Relaxed structures: MgF2

Films of MgF2 with (010) faces were cut to different thicknesses. Each has the bulk's composition, and bare surfaces. The in-plane lattice was held at the bulk's, and all atoms relaxed.

MgF2 (Pbcn), relaxed in HSE06 (VASP):
{"group": "Pbcn", "cell": {"a": 4.6, "b": 5.566, "c": 5.056}, "sites": [["F", "8d", 0.2281, 0.1162, 0.0828], ["Mg", "4c", 0, 0.1565, 0.75]]}

The (010) surface of MgF2 (Pbcn), 5.6 Å film, relaxed in HSE06 (VASP):
12
Lattice="5.0559 0 0 0 4.6005 0 0 0 17.2814" pbc="T T F"
F 0.175 1.173 6.473
F 2.353 3.427 6.473
Mg 3.792 2.3 6.982
Mg 1.264 0 7.614
F 2.851 1.06 8.051
F 4.733 3.541 8.051
F 0.323 1.06 9.23
F 2.205 3.541 9.23
Mg 3.792 0 9.668
Mg 1.264 2.3 10.3
F 2.703 1.173 10.808
F 4.881 3.427 10.808

The (010) surface of MgF2 (Pbcn), 5.6 Å film, relaxed in PBEsol (GPAW):
12
Lattice="5.0673 0 0 0 4.6068 0 0 0 17.2814" pbc="T T F"
F 0.176 1.171 6.462
F 2.358 3.436 6.462
Mg 3.8 2.303 6.98
Mg 1.267 0 7.615
F 2.86 1.065 8.066
F 4.741 3.542 8.066
F 0.327 1.065 9.216
F 2.207 3.542 9.216
Mg 3.8 0 9.666
Mg 1.267 2.303 10.302
F 2.709 1.171 10.819
F 4.892 3.436 10.819

The (010) surface of MgF2 (Pbcn), 5.6 Å film, relaxed in r2SCAN (VASP):
12
Lattice="5.0279 0 0 0 4.5645 0 0 0 17.2814" pbc="T T F"
F 0.182 1.157 6.481
F 2.332 3.408 6.481
Mg 3.771 2.282 6.973
Mg 1.257 0 7.638
F 2.847 1.055 8.062
F 4.695 3.509 8.062
F 0.333 1.055 9.219
F 2.181 3.509 9.219
Mg 3.771 0 9.644
Mg 1.257 2.282 10.309
F 2.696 1.157 10.8
F 4.846 3.408 10.8

The (010) surface of MgF2 (Pbcn), 8.3 Å film, relaxed in HSE06 (VASP):
18
Lattice="5.0559 0 0 0 4.6005 0 0 0 20.059" pbc="T T F"
F 0.187 1.175 6.484
F 2.341 3.426 6.484
Mg 3.792 2.3 6.953
Mg 1.264 0 7.653
F 2.885 1.044 8.034
F 4.699 3.557 8.034
F 0.399 1.061 9.259
F 2.129 3.54 9.259
Mg 3.792 0 9.551
Mg 1.264 2.3 10.508
F 2.927 1.239 10.8
F 4.657 3.361 10.8
F 0.357 1.257 12.025
F 2.171 3.344 12.025
Mg 3.792 2.3 12.406
Mg 1.264 0 13.106
F 2.715 1.126 13.575
F 4.869 3.475 13.575

The (010) surface of MgF2 (Pbcn), 8.3 Å film, relaxed in PBEsol (GPAW):
18
Lattice="5.0673 0 0 0 4.6068 0 0 0 20.059" pbc="T T F"
F 0.185 1.169 6.469
F 2.349 3.438 6.469
Mg 3.8 2.303 6.948
Mg 1.267 0 7.649
F 2.889 1.053 8.045
F 4.712 3.554 8.045
F 0.397 1.067 9.246
F 2.137 3.54 9.246
Mg 3.8 0 9.556
Mg 1.267 2.303 10.503
F 2.93 1.237 10.813
F 4.671 3.37 10.813
F 0.355 1.25 12.014
F 2.179 3.356 12.014
Mg 3.8 2.303 12.41
Mg 1.267 0 13.111
F 2.719 1.135 13.59
F 4.882 3.472 13.59

The (010) surface of MgF2 (Pbcn), 8.3 Å film, relaxed in r2SCAN (VASP):
18
Lattice="5.0279 0 0 0 4.5645 0 0 0 20.059" pbc="T T F"
F 0.19 1.155 6.495
F 2.323 3.409 6.495
Mg 3.771 2.282 6.954
Mg 1.257 0 7.675
F 2.872 1.045 8.052
F 4.67 3.52 8.052
F 0.398 1.058 9.256
F 2.116 3.507 9.256
Mg 3.771 0 9.55
Mg 1.257 2.282 10.509
F 2.912 1.224 10.803
F 4.63 3.34 10.803
F 0.358 1.238 12.007
F 2.156 3.327 12.007
Mg 3.771 2.282 12.384
Mg 1.257 0 13.105
F 2.704 1.127 13.564
F 4.837 3.438 13.564

The (010) surface of MgF2 (Pbcn), 11.1 Å film, relaxed in HSE06 (VASP):
24
Lattice="5.0559 0 0 0 4.6005 0 0 0 22.8367" pbc="T T F"
F 0.188 1.174 6.483
F 2.34 3.427 6.483
Mg 3.792 2.3 6.947
Mg 1.264 0 7.654
F 2.886 1.043 8.028
F 4.698 3.557 8.028
F 0.4 1.062 9.261
F 2.128 3.539 9.261
Mg 3.792 0 9.535
Mg 1.264 2.3 10.526
F 2.945 1.251 10.785
F 4.639 3.35 10.785
F 0.417 1.251 12.052
F 2.111 3.35 12.052
Mg 3.792 2.3 12.311
Mg 1.264 0 13.302
F 2.928 1.062 13.576
F 4.655 3.539 13.576
F 0.358 1.043 14.809
F 2.17 3.557 14.809
Mg 3.792 0 15.183
Mg 1.264 2.3 15.89
F 2.716 1.174 16.354
F 4.868 3.427 16.354

The (010) surface of MgF2 (Pbcn), 11.1 Å film, relaxed in PBEsol (GPAW):
24
Lattice="5.0673 0 0 0 4.6068 0 0 0 22.8367" pbc="T T F"
F 0.186 1.169 6.461
F 2.347 3.438 6.461
Mg 3.8 2.303 6.936
Mg 1.267 0 7.645
F 2.89 1.052 8.033
F 4.711 3.555 8.033
F 0.399 1.067 9.246
F 2.135 3.539 9.246
Mg 3.8 0 9.536
Mg 1.267 2.303 10.518
F 2.947 1.247 10.794
F 4.654 3.36 10.794
F 0.414 1.247 12.043
F 2.12 3.36 12.043
Mg 3.8 2.303 12.318
Mg 1.267 0 13.301
F 2.933 1.067 13.591
F 4.668 3.539 13.591
F 0.356 1.052 14.804
F 2.178 3.555 14.804
Mg 3.8 0 15.192
Mg 1.267 2.303 15.901
F 2.72 1.169 16.376
F 4.881 3.438 16.376

The (010) surface of MgF2 (Pbcn), 11.1 Å film, relaxed in r2SCAN (VASP):
24
Lattice="5.0279 0 0 0 4.5645 0 0 0 22.8367" pbc="T T F"
F 0.192 1.155 6.499
F 2.322 3.41 6.499
Mg 3.771 2.282 6.952
Mg 1.257 0 7.682
F 2.872 1.044 8.05
F 4.67 3.521 8.05
F 0.399 1.059 9.265
F 2.114 3.506 9.265
Mg 3.771 0 9.54
Mg 1.257 2.282 10.532
F 2.926 1.233 10.793
F 4.616 3.331 10.793
F 0.412 1.233 12.043
F 2.102 3.331 12.043
Mg 3.771 2.282 12.304
Mg 1.257 0 13.296
F 2.913 1.059 13.571
F 4.628 3.506 13.571
F 0.358 1.044 14.786
F 2.156 3.521 14.786
Mg 3.771 0 15.155
Mg 1.257 2.282 15.885
F 2.706 1.155 16.338
F 4.836 3.41 16.338
